Relaxed structures: I41/a BaWO4(101) on Pca21 ZrO2(100)

2 cells of BaWO4(101) on 3 of ZrO2(100), with [1-1-1] along [011]; the film is strained by +4.3% and −4.0% in the plane and +0.5% along its normal. The learned potential PET-MAD placed the film on the substrate, for up to three pairs of terminations. DFT then relaxed up to 6 Å on each side of the interface, with the rest of the substrate held and the rest of the film rigid, and the same atoms of each slab alone.

The interface (16 Ba, 148 O, 16 W and 42 Zr atoms), relaxed in r2SCAN+rVV10:
222
Lattice="5.0641 5.0854 0 -10.1283 5.0854 0 0 0 53.76" pbc="T T F"
O -5.038 3.837 7.335
O 0.026 3.836 7.335
O -5.038 8.922 7.335
O -7.619 6.23 7.518
O -2.555 6.23 7.518
O 2.509 6.23 7.518
Zr -3.848 2.555 8.285
Zr 1.216 2.555 8.285
Zr -3.848 7.64 8.285
Zr -6.298 5.036 8.441
Zr -1.233 5.036 8.441
Zr 3.831 5.036 8.441
O -2.325 3.485 9.14
O 2.74 3.485 9.14
O -2.325 8.57 9.14
O 0.097 1.267 9.396
O -4.967 6.352 9.396
O 0.097 6.352 9.396
O -4.953 3.8 9.933
O 0.111 3.8 9.933
O -4.953 8.885 9.933
O -7.363 5.948 10.262
O -2.299 5.948 10.262
O 2.765 5.948 10.262
Zr -1.213 2.543 10.882
Zr -6.277 7.628 10.882
Zr -1.213 7.629 10.882
Zr -8.939 5.065 11.169
Zr -3.875 5.065 11.169
Zr 1.19 5.065 11.169
O -2.859 3.311 11.764
O 2.206 3.311 11.764
O -2.859 8.397 11.764
O -0.178 1.264 12.183
O -5.242 6.349 12.183
O -0.178 6.349 12.183
O -5.248 3.803 12.504
O -0.184 3.803 12.504
O -5.248 8.888 12.504
O -7.954 5.795 12.975
O -2.889 5.795 12.975
O 2.175 5.795 12.975
Zr -3.885 2.551 13.511
Zr 1.179 2.551 13.511
Zr -3.885 7.636 13.511
Zr -6.244 5.094 13.836
Zr -1.179 5.094 13.836
Zr 3.885 5.094 13.836
O -2.175 3.252 14.372
O 2.889 3.252 14.372
O -2.175 8.337 14.372
O 0.195 1.272 14.899
O -4.869 6.357 14.899
O 0.195 6.357 14.899
O -4.869 3.814 15.084
O 0.195 3.814 15.084
O -4.869 8.9 15.084
O -7.239 5.795 15.611
O -2.175 5.795 15.611
O 2.889 5.795 15.611
Zr -1.179 2.551 16.147
Zr -6.244 7.636 16.147
Zr -1.179 7.636 16.147
Zr -8.949 5.094 16.472
Zr -3.885 5.094 16.472
Zr 1.179 5.094 16.472
O -2.889 3.252 17.008
O 2.175 3.252 17.008
O -2.889 8.337 17.008
O -0.195 1.272 17.535
O -5.259 6.357 17.535
O -0.195 6.357 17.535
O -5.259 3.814 17.72
O -0.195 3.814 17.72
O -5.259 8.9 17.72
O -7.954 5.795 18.247
O -2.889 5.795 18.247
O 2.175 5.795 18.247
Zr -3.885 2.551 18.783
Zr 1.179 2.551 18.783
Zr -3.885 7.636 18.783
Zr -6.244 5.094 19.108
Zr -1.179 5.094 19.108
Zr 3.885 5.094 19.108
O -2.175 3.252 19.644
O 2.889 3.252 19.644
O -2.175 8.337 19.644
O 0.168 1.272 20.113
O 0.187 6.338 20.103
O -4.888 6.354 20.08
O -4.851 8.922 20.417
O -4.882 3.824 20.46
O 0.126 3.809 20.523
O 2.844 5.804 20.857
O -7.239 5.853 20.888
O -2.21 5.879 20.882
Zr -1.254 2.457 21.422
Zr -6.229 7.654 21.441
Zr -1.218 7.635 21.458
Zr -3.844 5.107 21.736
Zr -8.865 5.096 21.784
Zr 1.175 5.079 21.803
O -2.763 3.439 22.323
O 2.245 3.355 22.367
O -2.78 8.463 22.392
O -5.025 6.479 22.58
O 0.021 1.429 22.702
O -0.049 6.463 22.653
O -5.199 8.994 23.095
O -5.257 3.955 23.348
O 2.404 6.078 23.412
O 0.047 4.052 23.647
O -7.699 5.986 23.631
O -2.646 5.989 23.754
Zr -3.872 2.541 24.023
Zr -3.984 7.463 24.131
Zr 1.424 2.593 24.248
Zr 4.008 5.294 24.262
Zr -6.471 4.862 24.763
Zr -1.18 5.129 24.845
O -2.637 3.623 25.129
O 2.881 3.791 25.105
O -3.058 8.817 25.2
O 0.099 1.432 25.299
O -5.339 6.494 25.303
O 0.059 6.71 25.392
O -6.14 4.35 26.922
O -1.075 4.686 26.985
Ba -5.781 8.39 27.367
Ba -3.44 3.23 27.502
O 1.595 3.65 27.641
O -8.849 4.931 27.868
O -1.088 2.055 28.185
O -3.569 6.95 28.168
W 0.223 4.501 28.292
W -7.189 4.797 28.372
O 0.737 6.162 28.642
O -6.721 6.449 28.83
O -4.373 4.627 29.523
O 3.474 4.698 29.529
W -1.09 1.294 29.794
W -3.713 6.278 29.786
O -7.159 3.801 29.853
O -0.109 3.858 29.935
O -2.105 6.079 30.534
O 0.489 1.158 30.636
O -2.328 2.128 30.792
O -4.788 7.31 30.784
Ba 2.561 2.704 31.021
Ba -5.041 2.567 31.055
Ba -1.337 4.179 32.317
Ba -3.869 9.265 32.317
O -4.121 4.721 32.523
O 3.475 4.721 32.523
O -6.807 5.722 32.813
O 0.789 5.722 32.813
O 1.043 2.846 33.289
O -1.489 7.931 33.289
W -5.215 5.617 33.607
W 2.381 5.617 33.607
O -2.106 2.197 33.887
O -4.638 7.283 33.887
O 0.39 0.396 34.618
O -2.142 5.481 34.618
W 0.961 2.065 34.896
W -1.571 7.15 34.896
O -5.297 4.834 35.214
O 2.299 4.834 35.214
O -7.576 7.048 35.692
O 0.02 7.048 35.692
O -0.135 2.957 35.981
O -2.667 8.043 35.981
Ba -2.915 3.502 36.186
Ba -5.447 8.587 36.186
Ba -6.829 5.025 37.464
Ba 0.768 5.025 37.464
O -9.612 5.567 37.67
O -2.016 5.567 37.67
O -2.17 1.482 37.96
O -4.702 6.567 37.96
O -4.448 3.692 38.435
O 3.148 3.692 38.435
W -0.578 1.377 38.754
W -3.11 6.462 38.754
O -0.001 3.043 39.033
O -2.533 8.128 39.033
O -7.633 6.327 39.765
O -0.037 6.327 39.765
W -4.53 2.91 40.043
W -7.063 7.996 40.043
O -0.66 0.594 40.361
O -3.192 5.68 40.361
O -2.939 2.808 40.839
O -5.471 7.893 40.839
O -5.626 3.803 41.128
O 1.97 3.803 41.128
Ba -8.406 4.347 41.333
Ba -0.81 4.347 41.333
Ba -4.69 5.901 42.616
Ba 2.906 5.901 42.616
O -7.454 6.357 42.853
O 0.142 6.357 42.853
O -0.063 2.355 43.119
O -2.595 7.441 43.119
O -2.379 4.604 43.708
O -4.912 9.689 43.708
W 1.55 2.218 43.875
W -0.982 7.303 43.875
O -5.504 3.906 44.107
O 2.092 3.906 44.107
O -2.901 2.063 45.002
O -5.433 7.149 45.002
W -2.466 3.782 45.306
W -4.998 8.867 45.306
O -8.566 6.631 45.505
O -0.97 6.631 45.505
O -0.897 3.764 46.13
O -3.429 8.849 46.13
Ba -6.323 5.098 46.267
Ba 1.273 5.098 46.267
O -3.705 4.473 46.368
O 3.892 4.473 46.368

The strained slab of I41/a BaWO4(101) alone (16 Ba, 64 O and 16 W atoms), relaxed in r2SCAN+rVV10:
96
Lattice="5.0641 5.0854 0 -10.1283 5.0854 0 0 0 33.6" pbc="T T F"
O -6.05 4.04 7.259
O 1.547 4.039 7.259
Ba -3.429 3.416 7.379
Ba -5.962 8.499 7.38
O -8.852 4.742 7.503
O -1.255 4.743 7.503
O -1.186 1.873 8.121
O -3.719 6.956 8.12
W -7.285 4.73 8.329
W 0.312 4.731 8.328
O -6.853 6.446 8.641
O 0.745 6.447 8.64
O -4.268 4.602 9.528
O 3.329 4.602 9.527
W -1.184 1.204 9.754
W -3.716 6.29 9.754
O -7.38 3.9 9.919
O 0.217 3.903 9.919
O 0.437 1.061 10.495
O -2.095 6.146 10.495
O -2.309 2.152 10.779
O -4.841 7.238 10.778
Ba -5.069 2.603 11.021
Ba 2.527 2.603 11.021
Ba -1.352 4.162 12.292
Ba -3.884 9.248 12.292
O -4.136 4.704 12.498
O 3.461 4.704 12.498
O -6.822 5.705 12.788
O 0.775 5.705 12.788
O 1.028 2.829 13.264
O -1.504 7.914 13.264
W -5.23 5.599 13.582
W 2.366 5.599 13.582
O -2.12 2.18 13.862
O -4.652 7.266 13.862
O 0.376 0.379 14.594
O -2.156 5.464 14.594
W 0.946 2.048 14.871
W -1.586 7.133 14.871
O -5.311 4.817 15.189
O 2.285 4.817 15.189
O -7.591 7.03 15.668
O 0.005 7.03 15.668
O -0.149 2.94 15.956
O -2.681 8.025 15.956
Ba -2.929 3.484 16.162
Ba -5.461 8.57 16.162
Ba -6.843 5.008 17.439
Ba 0.753 5.008 17.439
O -9.627 5.55 17.645
O -2.031 5.55 17.645
O -2.184 1.465 17.935
O -4.716 6.55 17.935
O -4.463 3.674 18.411
O 3.133 3.674 18.411
W -0.593 1.359 18.729
W -3.125 6.445 18.729
O -0.015 3.026 19.009
O -2.547 8.111 19.009
O -7.648 6.31 19.741
O -0.051 6.31 19.741
W -4.545 2.893 20.018
W -7.077 7.979 20.018
O -0.674 0.577 20.336
O -3.206 5.663 20.336
O -2.954 2.791 20.814
O -5.486 7.876 20.814
O -5.641 3.786 21.103
O 1.956 3.786 21.103
Ba -8.42 4.33 21.309
Ba -0.824 4.33 21.309
Ba -4.705 5.884 22.591
Ba 2.892 5.884 22.591
O -7.468 6.34 22.828
O 0.128 6.34 22.828
O -0.078 2.338 23.094
O -2.61 7.423 23.094
O -2.394 4.586 23.683
O -4.926 9.672 23.683
W 1.536 2.2 23.85
W -0.996 7.286 23.85
O -5.518 3.889 24.082
O 2.078 3.889 24.082
O -2.915 2.046 24.978
O -5.447 7.131 24.978
W -2.48 3.765 25.282
W -5.012 8.85 25.282
O -8.58 6.614 25.48
O -0.984 6.614 25.48
O -0.912 3.747 26.105
O -3.444 8.832 26.105
Ba -6.338 5.081 26.242
Ba 1.259 5.081 26.242
O -3.719 4.455 26.343
O 3.877 4.455 26.343
